Computed properties of K2PbF2I4 (I4/mmm)

K2PbF2I4 was derived from Cs2PbF2Cl4 (I4/mmm; itself a constructed crystal) by replacing Cl by I, then replacing Cs by K.

Structure relaxed by HSE06 in the program VASP. Relaxed separately: r2SCAN (VASP) and the machine-learned potential SevenNet-l3i5.

Computing times, on virtual CPUs of a shared Intel Xeon server
Method | k-points | One run
HSE06 (VASP) | 2×2×2 | 6.8 min on 4 CPUs
r2SCAN (VASP) | 5×5×5 | 3.8 min on 6 CPUs
SCAN+rVV10 (VASP) | 5×5×5 | 13 min on 2 CPUs
r2SCANh (VASP) | 3×3×3 | 2.9 min on 16 CPUs
SevenNet-l3i5 | n/a | under 1 s on 1 CPU
One run is the wall time to compute the 9-atom cell from scratch, at fixed geometry with those k-points, plus any analysis of its bands, orbitals and charges, which differs between methods. Semilocal runs correct the energies, forces and stresses of HSE06 (VASP) for a coarse k-mesh, and a single run's time leaves them out.

A machine-learned potential finds that this structure, once disturbed, distorts and gains at least 102 meV per atom. Spin-orbit coupling is left out of the properties listed below, though the crystal holds I and Pb. The formation energy's elemental references include the I2 molecule. The HSE06 k-mesh is coarse, which can put its gap about 0.05 eV off.

Property | Method and value
Band gap (eV) | HSE06 gives 1.26, r2SCAN gives 0.51
Formation energy (eV/atom) | HSE06 gives −1.365, r2SCAN gives −1.503, SevenNet-l3i5 gives −1.382
Volume per atom (Å³) | HSE06 gives 36.88, r2SCAN gives 35.27, SevenNet-l3i5 gives 35.85
Harmonic-mean electron mass (m_e) | HSE06 gives 0.414, r2SCAN gives 0.353

In HSE06 the gap is direct; the valence edge is mainly I p; the conduction edge is mainly I p and Pb s. PBEsol in the program GPAW disagrees on the band gap, giving 0.17 eV.

At 0 K, SevenNet-l3i5 finds a vibration that is very soft or unstable.

data_K2PbF2I4
_symmetry_space_group_name_H-M 'I4/mmm'
_symmetry_Int_Tables_number 139
_cell_length_a 8.251
_cell_length_b 8.251
_cell_length_c 9.751
_cell_angle_alpha 90
_cell_angle_beta 90
_cell_angle_gamma 90
loop_
_atom_site_label
_atom_site_fract_x
_atom_site_fract_y
_atom_site_fract_z
F1 0 0 0.2149
I1 0.2497 0.2497 0
K1 0 0.5 0.25
Pb1 0 0 0